Relaxed structures from a DFT study of Mn on Si's site in SiGe (F-43m)

They can include metastable forms and reference structures, such as a clean host or a free molecule. Learned potentials proposed many of the starting structures, and made any amorphous part.

A periodic cell (Ge128MnSi127, net moment 3 μB), relaxed in HSE06:
256
Lattice="-11.1025 11.1025 11.1025 11.1025 -11.1025 11.1025 11.1025 11.1025 -11.1025" pbc="T T T"
Ge 13.874 8.328 -8.327
Ge 11.096 11.102 -8.328
Si 9.697 6.948 -6.948
Si 6.933 9.745 -6.934
Si 12.485 9.714 -6.941
Ge 8.324 5.553 -5.553
Ge 13.875 5.555 -5.555
Ge 5.556 8.339 -5.552
Ge 11.094 8.327 -5.556
Ge 8.334 11.106 -5.539
Ge 5.556 13.929 -5.501
Si 4.168 4.157 -4.157
Si 9.715 4.165 -4.164
Si 15.27 4.17 -4.17
Si 6.938 6.942 -4.164
Si 12.487 6.941 -4.167
Si 4.164 9.718 -4.16
Si 9.72 9.715 -4.156
Si 6.942 12.498 -4.156
Si 4.162 15.299 -4.131
Ge 2.773 2.772 -2.772
Ge 8.33 2.775 -2.775
Ge 13.879 2.784 -2.783
Ge 19.426 2.773 -2.773
Ge 5.553 5.551 -2.775
Ge 11.102 5.552 -2.777
Ge 2.779 8.328 -2.773
Ge 8.327 8.327 -2.775
Ge 5.553 11.106 -2.773
Ge 2.776 13.884 -2.769
Si 4.163 1.386 -1.385
Si 9.722 1.386 -1.385
Si 15.281 1.397 -1.396
Si 20.799 1.379 -1.378
Si 1.384 4.16 -1.386
Si 6.941 4.162 -1.387
Si 12.494 4.166 -1.386
Si 4.163 6.936 -1.386
Si 9.715 6.94 -1.387
Si 1.389 9.714 -1.386
Si 6.939 9.714 -1.387
Si 4.164 12.492 -1.386
Si 1.387 15.268 -1.384
Ge 13.817 0.057 -0.056
Ge 2.772 -0.001 0.001
Ge 8.33 0 0
Ge 19.4 -0.01 0.012
Ge 5.552 2.775 0
Ge 11.097 2.788 0.001
Ge 16.659 2.776 0.012
Ge 2.774 5.549 0
Ge 8.324 5.555 -0.001
Ge 13.881 5.554 0.001
Ge 0.001 8.327 0.001
Ge 5.551 8.326 0
Ge 11.103 8.328 0.001
Ge 2.778 11.102 0
Ge 8.326 11.101 0.001
Ge 0.004 13.873 0.001
Ge 5.551 13.88 0.002
Ge 2.773 16.657 0.004
Si 4.162 -1.388 1.388
Si 9.718 -1.388 1.388
Mn 15.314 -1.387 1.389
Si 20.807 -1.388 1.388
Si 1.382 1.386 1.387
Si 6.941 1.387 1.387
Si 12.489 1.405 1.402
Si 18.038 1.396 1.417
Si -1.382 4.172 1.389
Si 4.163 4.161 1.387
Si 9.71 4.171 1.392
Si 15.267 4.168 1.391
Si 1.391 6.942 1.387
Si 6.937 6.94 1.389
Si 12.491 6.941 1.388
Si -1.388 9.715 1.388
Si 4.165 9.715 1.388
Si 9.715 9.715 1.388
Si 1.391 12.488 1.389
Si 6.937 12.489 1.387
Si -1.382 15.257 1.388
Si 4.163 15.268 1.389
Si 1.382 18.043 1.389
Ge 8.33 -2.776 2.776
Ge 19.4 -2.765 2.766
Ge 5.553 -0.006 2.77
Ge 11.103 0.002 2.777
Ge -2.767 2.79 2.779
Ge 2.773 2.772 2.772
Ge 8.328 2.775 2.774
Ge 13.887 2.786 2.792
Ge 5.551 5.549 2.774
Ge 0.005 5.556 2.775
Ge 11.103 5.556 2.777
Ge -2.776 8.328 2.775
Ge 2.778 8.328 2.776
Ge 8.326 8.328 2.775
Ge 0.001 11.102 2.775
Ge 5.551 11.103 2.776
Ge -2.775 13.877 2.776
Ge 2.774 13.881 2.776
Ge 8.324 13.874 2.777
Ge -0.009 16.658 2.776
Ge 16.636 0.088 2.859
Si 4.163 -4.161 4.161
Si 9.722 -4.161 4.161
Si 15.281 -4.173 4.172
Si 6.941 -1.389 4.162
Si 12.491 -1.373 4.177
Si -1.389 1.39 4.166
Si 4.161 1.375 4.151
Si 9.716 1.39 4.165
Si 15.282 1.452 4.227
Si -4.161 4.171 4.171
Si 1.387 4.161 4.16
Si 6.939 4.16 4.16
Si 12.49 4.171 4.168
Si -1.387 6.941 4.162
Si 4.164 6.937 4.162
Si 9.715 6.941 4.162
Si -4.165 9.714 4.163
Si 1.389 9.715 4.162
Si 6.939 9.715 4.163
Si -1.387 12.489 4.164
Si 4.163 12.493 4.162
Si 1.384 15.27 4.162
Ge 2.773 -0.004 5.548
Ge 5.553 2.754 5.53
Ge 2.776 5.545 5.545
Ge 8.33 5.549 5.546
Ge 0.001 8.326 5.547
Ge 5.553 8.324 5.549
Ge 11.106 8.328 5.548
Ge -2.778 11.103 5.548
Ge 2.778 11.102 5.549
Ge 8.33 -5.551 5.551
Ge 13.879 -5.56 5.559
Ge 5.552 -2.776 5.55
Ge 11.099 -2.774 5.562
Ge 8.328 -0.002 5.55
Ge 13.888 0.016 5.56
Ge 0.001 2.776 5.552
Ge 11.105 2.777 5.553
Ge -2.772 5.558 5.554
Ge 13.878 5.558 5.558
Ge -5.552 8.329 5.554
Ge 8.327 11.102 5.551
Ge -5.549 13.877 5.552
Ge 0 13.879 5.551
Ge 5.553 13.878 5.551
Si 9.715 -6.94 6.94
Si 6.941 -4.162 6.938
Si 12.495 -4.162 6.941
Si 4.163 -1.389 6.937
Si 9.712 -1.384 6.946
Si 1.387 1.383 6.937
Si 6.939 1.384 6.936
Si 12.49 1.392 6.946
Si 4.162 4.131 6.907
Si -1.387 4.164 6.94
Si 9.715 4.163 6.939
Si -4.163 6.943 6.943
Si 1.387 6.935 6.932
Si 6.941 6.932 6.933
Si 12.489 6.943 6.942
Si -6.94 9.715 6.942
Si -1.392 9.711 6.932
Si 4.164 9.712 6.936
Si 9.718 9.714 6.933
Si -4.162 12.489 6.941
Si 1.392 12.489 6.938
Si 6.938 12.488 6.94
Ge 5.553 -5.55 8.327
Ge 11.103 -5.552 8.327
Ge 2.774 -2.775 8.324
Ge 8.325 -2.776 8.33
Ge 0.004 -0.001 8.331
Ge 5.551 -0.002 8.325
Ge 11.104 0.001 8.331
Ge -2.773 2.778 8.333
Ge 2.776 2.768 8.321
Ge 8.33 2.769 8.324
Ge 0.002 5.549 8.326
Ge 5.555 5.501 8.277
Ge -5.55 5.573 8.349
Ge 11.103 5.551 8.327
Ge -8.329 8.331 8.331
Ge -2.775 8.328 8.328
Ge 2.784 8.311 8.317
Ge 8.333 8.324 8.316
Ge -5.551 11.103 8.328
Ge -0.005 11.101 8.316
Ge 5.555 11.091 8.328
Ge 11.093 11.102 8.332
Si 6.938 -6.939 9.717
Si 4.163 -4.162 9.712
Si 9.716 -4.163 9.715
Si 1.391 -1.389 9.717
Si 6.938 -1.387 9.716
Si -1.387 1.385 9.717
Si 4.164 1.385 9.713
Si 9.716 1.386 9.717
Si -4.163 4.167 9.719
Si 1.387 4.155 9.71
Si 6.942 4.156 9.708
Si -1.387 6.937 9.713
Si 4.177 6.874 9.651
Si 9.713 6.937 9.714
Si -6.942 6.952 9.728
Si -4.162 9.716 9.716
Si 1.387 9.7 9.7
Si 6.931 9.686 9.712
Si 12.485 9.716 9.717
Ge 5.532 8.237 11.019
Ge 11.094 -8.331 11.103
Ge 8.328 -5.55 11.103
Ge 5.551 -2.776 11.102
Ge 2.778 -0.001 11.104
Ge 8.327 -0.001 11.104
Ge 0.001 2.771 11.102
Ge 5.553 2.772 11.1
Ge 2.783 5.539 11.087
Ge 8.335 5.537 11.1
Ge -2.775 5.552 11.104
Ge -5.55 8.333 11.109
Ge 0 8.325 11.101
Ge 11.096 8.328 11.104
Si 6.939 -4.163 12.49
Si 4.165 -1.388 12.491
Si 1.389 1.386 12.491
Si 6.939 1.387 12.491
Si -1.393 4.155 12.487
Si 4.164 4.159 12.487
Si -4.162 6.94 12.492
Si 1.385 6.92 12.475
Si 6.935 6.932 12.463
Ge 5.553 -5.548 13.882
Ge 2.778 -2.775 13.878
Ge 0 -0.001 13.878
Ge 5.551 0 13.879
Ge 2.778 2.772 13.878
Ge -0.006 5.538 13.877
Ge 5.557 5.55 13.867
Ge -5.551 5.552 13.879
Ge 2.715 8.266 13.932
Si 4.164 -4.161 15.268
Si 1.39 -1.387 15.265
Si -1.387 1.387 15.266
Si 4.163 1.386 15.269
Si -4.162 4.165 15.265
Si 1.392 4.161 15.265
Si 6.938 4.163 15.264
Ge 2.774 0 16.657
Ge 0 2.775 16.655
Si 1.384 1.386 18.046

A periodic cell (Ge128MnSi127, charge -1, net moment 4 μB), relaxed in HSE06:
256
Lattice="-11.1025 11.1025 11.1025 11.1025 -11.1025 11.1025 11.1025 11.1025 -11.1025" pbc="T T T"
Ge 8.328 8.327 -8.326
Si 9.717 6.939 -6.939
Si 6.941 9.715 -6.942
Ge 8.342 11.103 -5.567
Ge 5.553 13.877 -5.553
Ge 13.875 5.584 -5.517
Ge 11.103 8.329 -5.548
Si 15.268 4.168 -4.163
Si 6.941 6.937 -4.165
Si 4.168 9.709 -4.164
Si 9.716 9.716 -4.165
Si 6.962 12.489 -4.186
Si 4.162 15.263 -4.163
Si 12.491 6.962 -4.14
Ge 2.772 2.777 -2.774
Ge 8.326 2.776 -2.777
Ge 5.552 5.549 -2.776
Ge 11.101 5.551 -2.777
Ge 8.329 8.326 -2.776
Ge 5.584 11.105 -2.808
Ge 2.791 13.865 -2.773
Ge 5.55 16.652 -2.773
Si 4.153 1.39 -1.378
Si 1.388 4.167 -1.387
Si 6.941 4.162 -1.389
Si 12.49 4.162 -1.391
Si 4.166 6.938 -1.392
Si 9.716 6.937 -1.389
Si 1.419 9.681 -1.418
Si 6.939 9.712 -1.392
Si 4.196 12.459 -1.418
Si 9.711 12.49 -1.387
Si 1.407 15.266 -1.387
Si 6.932 15.26 -1.381
Ge 2.792 11.085 -0.094
Ge 2.77 -0.001 0.005
Ge 8.328 0.003 -0.001
Ge 19.428 0 -0.002
Ge 0.001 2.778 0.002
Ge 5.549 2.778 0.001
Ge 11.104 2.774 -0.003
Ge 16.652 2.774 -0.002
Ge 8.33 5.547 0.001
Ge 2.775 5.557 0.001
Ge 13.875 5.55 -0.001
Ge 0.001 8.343 0.002
Ge 5.556 8.322 0.003
Ge 11.099 8.328 0.001
Ge 8.321 11.103 0.001
Ge 5.535 13.877 0.002
Ge 2.791 16.651 0.013
Ge 0.002 19.427 0.003
Si 4.15 9.728 1.346
Si 4.162 -1.389 1.389
Si 9.724 -1.377 1.386
Si 15.264 -1.386 1.387
Si 1.388 1.389 1.389
Si 6.938 1.389 1.388
Si 12.49 1.387 1.386
Si 18.041 1.388 1.387
Si -1.388 4.167 1.389
Si 4.163 4.168 1.388
Si 9.717 4.16 1.387
Si 15.255 4.154 1.386
Si 1.385 6.948 1.386
Si 6.944 6.934 1.384
Si 12.488 6.939 1.388
Si -1.42 9.681 1.419
Si 9.71 9.715 1.388
Mn 1.413 12.465 1.414
Si 6.93 12.493 1.386
Si -1.39 15.267 1.408
Si 4.197 15.297 1.42
Si 1.389 18.038 1.39
Ge 2.778 -2.778 2.779
Ge 8.342 -2.759 2.775
Ge 13.877 -2.775 2.775
Ge 0.004 -0.001 2.771
Ge 5.551 0.001 2.775
Ge 11.106 0.005 2.777
Ge 16.653 0.001 2.775
Ge -2.775 2.777 2.773
Ge 2.775 2.779 2.776
Ge 8.325 2.778 2.776
Ge 13.873 2.771 2.777
Ge 16.637 5.535 2.775
Ge 0 5.557 2.775
Ge 5.547 5.56 2.777
Ge 11.1 5.552 2.776
Ge 8.318 8.331 2.777
Ge 2.762 8.357 2.763
Ge -0.096 11.085 2.792
Ge 5.521 11.116 2.763
Ge 11.098 11.103 2.776
Ge -2.774 13.865 2.791
Ge 8.321 13.878 2.775
Ge 2.793 13.973 2.793
Ge 0.012 16.651 2.791
Si 1.345 9.728 4.15
Si 4.169 -4.162 4.169
Si 9.716 -4.162 4.162
Si 1.388 -1.389 4.163
Si 6.941 -1.385 4.164
Si 12.491 -1.387 4.165
Si -1.379 1.39 4.154
Si 4.161 1.389 4.162
Si 9.714 1.39 4.165
Si 15.265 1.387 4.165
Si 1.387 4.168 4.163
Si 6.936 4.168 4.163
Si 12.487 4.164 4.165
Si 18.039 4.162 4.162
Si -1.393 6.938 4.166
Si 9.71 6.942 4.163
Si 15.262 6.937 4.164
Si 4.15 6.957 4.151
Si -4.166 9.709 4.169
Si 6.92 9.727 4.151
Si -1.419 12.459 4.197
Si 4.15 12.533 4.151
Si 9.71 12.49 4.163
Si -4.164 15.263 4.163
Si 1.419 15.297 4.197
Ge 11.103 -2.778 5.55
Ge 16.655 -2.777 5.547
Ge 5.548 2.778 5.549
Ge 2.776 5.56 5.548
Ge 5.545 8.333 5.545
Ge 11.1 8.329 5.549
Ge 2.762 11.116 5.521
Ge 8.318 11.102 5.548
Ge 0.001 13.876 5.535
Ge 8.329 -5.55 5.553
Ge 5.552 -2.771 5.553
Ge 2.774 0.001 5.551
Ge 8.328 0 5.551
Ge 13.88 -0.003 5.554
Ge 0.001 2.778 5.55
Ge 11.104 2.773 5.554
Ge -2.777 5.549 5.553
Ge 13.878 5.55 5.552
Ge 8.327 5.551 5.555
Ge 0.002 8.323 5.556
Ge -2.809 11.105 5.585
Ge -5.554 13.877 5.554
Ge 5.556 13.876 5.556
Ge -2.774 16.652 5.551
Si 9.716 -6.938 6.942
Si 6.94 -4.161 6.941
Si 12.491 -4.186 6.916
Si 4.163 -1.385 6.942
Si 9.717 -1.387 6.94
Si 1.387 1.389 6.939
Si 6.934 1.386 6.935
Si 12.492 1.386 6.943
Si -1.389 4.162 6.942
Si 4.162 4.168 6.937
Si 9.718 4.16 6.945
Si -4.166 6.937 6.941
Si 1.383 6.934 6.944
Si 6.935 6.943 6.936
Si 12.491 6.943 6.935
Si -6.943 9.715 6.942
Si -1.393 9.712 6.94
Si 4.15 9.727 6.921
Si 9.71 9.715 6.937
Si 1.385 12.493 6.93
Si 6.944 12.494 6.944
Si -1.382 15.26 6.932
Si -4.187 12.489 6.962
Ge 8.33 -8.327 8.331
Ge 5.552 -5.55 8.33
Ge 11.101 -5.55 8.327
Ge 2.774 -2.759 8.343
Ge 8.328 -2.775 8.329
Ge 13.875 -2.809 8.295
Ge -0.002 0.003 8.328
Ge 5.55 0 8.329
Ge 11.115 -0.015 8.33
Ge -2.778 2.776 8.327
Ge 2.775 2.778 8.326
Ge 8.324 2.767 8.325
Ge 0 5.548 8.331
Ge 5.554 5.551 8.328
Ge 11.11 5.553 8.325
Ge -8.327 8.327 8.329
Ge -2.777 8.326 8.329
Ge 2.776 8.331 8.319
Ge 8.327 8.323 8.328
Ge -5.568 11.103 8.343
Ge 0 11.103 8.321
Ge 5.547 11.102 8.319
Ge 11.1 11.102 8.326
Ge 2.775 13.878 8.321
Si 9.717 -9.714 9.718
Si 6.941 -6.938 9.716
Si 4.161 -4.162 9.716
Si 9.72 -4.157 9.721
Si 1.386 -1.378 9.725
Si 6.938 -1.388 9.718
Si 4.163 1.39 9.715
Si 9.713 1.368 9.714
Si 1.386 4.161 9.718
Si 6.944 4.16 9.719
Si -6.94 6.939 9.718
Si -1.389 6.937 9.716
Si 4.162 6.942 9.711
Si 9.718 6.934 9.719
Si -4.166 9.716 9.716
Si 1.387 9.715 9.71
Si 6.936 9.715 9.711
Si 12.487 9.714 9.715
Si -1.387 12.49 9.711
Si 4.163 12.49 9.71
Ge 8.326 -5.55 11.102
Ge 5.549 -2.779 11.104
Ge 2.776 0.005 11.107
Ge 8.328 -0.016 11.116
Ge -0.003 2.774 11.104
Ge 5.553 2.773 11.105
Ge 11.05 2.826 11.053
Ge -2.778 5.551 11.102
Ge 2.775 5.553 11.101
Ge 8.324 5.554 11.111
Ge -5.549 8.329 11.104
Ge 0.001 8.328 11.1
Ge 5.548 8.33 11.101
Ge 2.775 11.103 11.099
Si 6.915 -4.187 12.492
Si 4.164 -1.387 12.492
Si 1.386 1.387 12.491
Si 6.942 1.386 12.493
Si -1.392 4.163 12.491
Si 4.163 4.164 12.488
Si 1.387 6.94 12.489
Si 6.934 6.944 12.492
Si -4.141 6.963 12.492
Si 9.714 9.714 12.488
Ge 2.774 -2.776 13.878
Ge 8.293 -2.81 13.876
Ge 5.553 -0.003 13.881
Ge 2.776 2.771 13.874
Ge 5.55 5.55 13.879
Ge -5.518 5.585 13.876
Ge -0.002 5.55 13.876
Si 1.387 -1.386 15.265
Si 4.164 1.387 15.266
Si -4.163 4.168 15.269
Si 1.386 4.154 15.256
Si 4.163 6.937 15.263
Ge 2.774 5.536 16.638
Ge 5.546 -2.777 16.656
Ge 2.774 0.001 16.654
Ge -0.003 2.775 16.653
Si 1.386 1.388 18.042
Si 4.161 4.162 18.04

A periodic cell (Ge128MnSi127, charge -2, net moment 5 μB), relaxed in HSE06:
256
Lattice="-11.1025 11.1025 11.1025 11.1025 -11.1025 11.1025 11.1025 11.1025 -11.1025" pbc="T T T"
Si 6.943 9.712 -6.941
Si 12.492 9.71 -6.94
Si 6.935 15.264 -6.936
Ge 5.551 8.326 -5.552
Ge 11.102 8.322 -5.552
Ge 8.34 11.103 -5.564
Ge 13.869 5.573 -5.529
Ge 5.549 13.878 -5.546
Si 15.269 4.167 -4.166
Si 6.943 6.935 -4.167
Si 4.167 9.711 -4.16
Si 9.717 9.712 -4.167
Si 6.957 12.486 -4.181
Si 4.153 15.256 -4.151
Si 12.494 6.957 -4.145
Ge 2.774 2.777 -2.775
Ge 11.102 5.55 -2.78
Ge 5.551 5.55 -2.776
Ge 8.327 8.326 -2.776
Ge 5.573 11.112 -2.797
Ge 2.77 13.873 -2.751
Ge 8.322 13.878 -2.774
Ge 5.546 16.649 -2.771
Ge 2.775 19.425 -2.774
Si 4.154 1.388 -1.379
Si 1.389 4.168 -1.387
Si 6.943 4.161 -1.39
Si 12.492 4.163 -1.392
Si 4.167 6.942 -1.391
Si 9.717 6.935 -1.39
Si 1.426 9.703 -1.399
Si 6.936 9.711 -1.391
Si 4.174 12.451 -1.399
Si 9.709 12.489 -1.387
Si 6.926 15.256 -1.377
Si 4.153 18.029 -1.377
Si 1.385 20.813 -1.387
Ge 2.771 -0.003 0.004
Ge 8.327 0.001 -0.001
Ge 13.873 0.004 -0.003
Ge 19.429 -0.002 0.001
Ge 0.004 2.779 0.004
Ge 5.55 2.777 0.001
Ge 11.106 2.772 -0.003
Ge 16.653 2.775 -0.001
Ge 8.34 5.538 0.001
Ge 2.775 5.56 0.001
Ge 13.877 5.551 -0.001
Ge 5.573 8.305 0.009
Ge 11.1 8.327 0.001
Ge 0.004 8.351 0.005
Ge 2.812 11.066 -0.037
Ge 8.318 11.103 0.001
Ge 5.526 13.873 0.005
Ge 2.77 16.629 0.005
Ge 0 19.421 0.001
Si 4.174 9.703 1.349
Si 9.723 -1.379 1.388
Si 15.257 -1.379 1.388
Si 1.387 1.388 1.388
Si 6.939 1.388 1.388
Si 12.49 1.388 1.388
Si 18.041 1.388 1.388
Si -1.387 4.168 1.39
Si 4.162 4.168 1.386
Si 9.723 4.155 1.388
Si 15.257 4.155 1.388
Si 6.957 6.921 1.384
Si 12.49 6.939 1.388
Si 1.387 6.952 1.388
Si -1.4 9.703 1.427
Si 9.709 9.716 1.386
Mn 1.387 12.49 1.388
Si 6.926 12.49 1.388
Si 4.174 15.278 1.427
Si 1.387 18.029 1.388
Si -1.387 20.813 1.386
Ge 8.34 -2.762 2.775
Ge 13.877 -2.775 2.778
Ge 0.004 -0.003 2.772
Ge 5.55 -0.002 2.775
Ge 11.106 0.004 2.779
Ge 16.653 0.001 2.778
Ge -2.776 2.777 2.775
Ge 2.771 2.779 2.772
Ge 8.327 2.775 2.778
Ge 13.873 2.772 2.779
Ge 16.64 5.538 2.775
Ge 0 5.56 2.776
Ge 5.549 5.556 2.776
Ge 11.103 5.551 2.778
Ge 8.322 8.328 2.776
Ge 2.77 8.352 2.771
Ge -0.037 11.066 2.813
Ge 5.526 11.108 2.771
Ge -2.752 13.873 2.771
Ge 2.812 13.915 2.813
Ge 8.318 13.878 2.776
Ge 0.004 16.629 2.771
Ge -2.775 19.425 2.776
Ge 2.775 19.421 2.776
Si 4.167 -4.166 4.168
Si 9.717 -4.159 4.166
Si 6.943 -1.385 4.166
Si 12.492 -1.387 4.169
Si -1.38 1.388 4.155
Si 4.154 1.388 4.155
Si 9.715 1.39 4.169
Si 15.264 1.386 4.169
Si 1.386 4.168 4.163
Si 6.935 4.166 4.161
Si 12.488 4.163 4.169
Si -1.392 6.942 4.168
Si 9.712 6.943 4.161
Si 15.263 6.935 4.166
Si 4.153 6.951 4.154
Si -4.161 9.711 4.168
Si 1.348 9.703 4.175
Si 6.926 9.725 4.154
Si -1.4 12.451 4.175
Si 4.174 12.529 4.175
Si 9.709 12.492 4.163
Si -4.152 15.256 4.154
Si 1.426 15.277 4.175
Si -1.378 18.029 4.154
Ge 5.537 2.775 5.538
Ge 5.546 8.331 5.547
Ge 11.103 8.34 5.538
Ge 2.77 11.107 5.527
Ge 0.004 13.873 5.527
Ge -2.772 16.649 5.547
Ge 8.327 -5.551 5.552
Ge 5.551 -2.774 5.552
Ge 11.102 -2.774 5.556
Ge 2.774 -0.002 5.551
Ge 8.328 0 5.556
Ge 13.877 0 5.56
Ge 0 2.777 5.551
Ge 11.102 2.775 5.56
Ge 13.878 5.55 5.556
Ge -2.777 5.55 5.552
Ge 2.775 5.556 5.55
Ge 8.326 5.552 5.551
Ge -5.553 8.326 5.552
Ge 0.009 8.305 5.574
Ge -2.798 11.112 5.574
Ge 8.322 11.102 5.55
Ge -5.547 13.878 5.55
Ge 5.573 13.869 5.574
Si 9.717 -6.937 6.943
Si 6.943 -4.159 6.944
Si 12.494 -4.182 6.921
Si 4.165 -1.385 6.943
Si 1.387 1.388 6.939
Si 6.92 1.392 6.921
Si -1.391 4.161 6.943
Si 4.16 4.166 6.935
Si 9.71 4.167 6.942
Si -4.168 6.935 6.944
Si 6.934 6.943 6.935
Si 12.485 6.957 6.921
Si -6.942 9.712 6.943
Si -1.392 9.711 6.937
Si 4.153 9.725 6.927
Si 9.712 9.717 6.935
Si 1.387 12.49 6.927
Si -6.937 15.264 6.935
Si -1.378 15.256 6.927
Si 9.724 -1.378 6.952
Si 12.49 1.388 6.952
Si 1.383 6.921 6.958
Si -4.182 12.486 6.958
Si 6.957 12.495 6.958
Ge 8.34 -8.327 8.34
Ge 5.551 -5.551 8.328
Ge 11.102 -5.547 8.329
Ge 2.775 -2.762 8.34
Ge 8.331 -2.771 8.332
Ge 13.869 -2.798 8.305
Ge -0.002 0.001 8.328
Ge 5.555 0 8.329
Ge 2.777 2.775 8.328
Ge 8.304 2.767 8.305
Ge 0 5.538 8.34
Ge 5.55 5.552 8.327
Ge 11.111 5.573 8.305
Ge -2.777 8.326 8.328
Ge 2.775 8.328 8.323
Ge 8.326 8.328 8.327
Ge -5.565 11.103 8.341
Ge 0 11.103 8.319
Ge 5.549 11.102 8.323
Ge -2.775 13.878 8.323
Ge 2.775 13.878 8.319
Ge 11.107 0.005 8.352
Si 9.723 -9.715 9.724
Si 6.943 -6.937 9.718
Si 4.165 -4.159 9.718
Si 9.724 -4.151 9.725
Si 1.387 -1.379 9.724
Si 6.951 -1.378 9.725
Si 4.168 1.39 9.716
Si 9.703 1.427 9.704
Si 1.387 4.155 9.724
Si 6.941 4.167 9.711
Si 12.451 4.175 9.703
Si -1.391 6.935 9.718
Si 4.16 6.943 9.713
Si 9.71 6.936 9.711
Si -4.168 9.712 9.718
Si 1.385 9.716 9.71
Si 6.935 9.717 9.713
Si -1.387 12.489 9.71
Si 4.162 12.492 9.71
Ge 8.328 -5.547 11.103
Ge 5.555 -2.774 11.103
Ge 2.778 0.004 11.107
Ge 8.351 0.005 11.108
Ge -0.004 2.772 11.107
Ge 5.559 2.775 11.103
Ge 11.065 2.813 11.066
Ge -2.781 5.55 11.103
Ge 2.777 5.551 11.104
Ge 8.304 5.573 11.112
Ge -5.553 8.322 11.103
Ge 0 8.327 11.101
Ge 5.537 8.34 11.103
Si 6.92 -4.182 12.495
Si 4.168 -1.387 12.492
Si 1.387 1.388 12.491
Si 6.951 1.388 12.491
Si -1.393 4.163 12.492
Si 4.168 4.163 12.489
Si 9.703 4.175 12.452
Si 1.387 6.939 12.491
Si -4.146 6.957 12.495
Si 6.92 6.957 12.486
Si -6.941 9.71 12.492
Ge 2.777 -2.775 13.878
Ge 8.304 -2.798 13.869
Ge -0.004 0.004 13.874
Ge 5.559 0 13.878
Ge 2.778 2.771 13.874
Ge 5.555 5.55 13.879
Ge -5.53 5.573 13.869
Ge -0.002 5.551 13.878
Si 1.387 -1.379 15.257
Si 4.168 1.386 15.265
Si -4.167 4.167 15.27
Si 1.387 4.155 15.258
Si 4.165 6.935 15.264
Ge 2.775 5.538 16.641
Ge 2.777 0.001 16.654
Ge -0.002 2.775 16.654
Si 1.387 1.388 18.042
Ge 0 -0.002 19.43
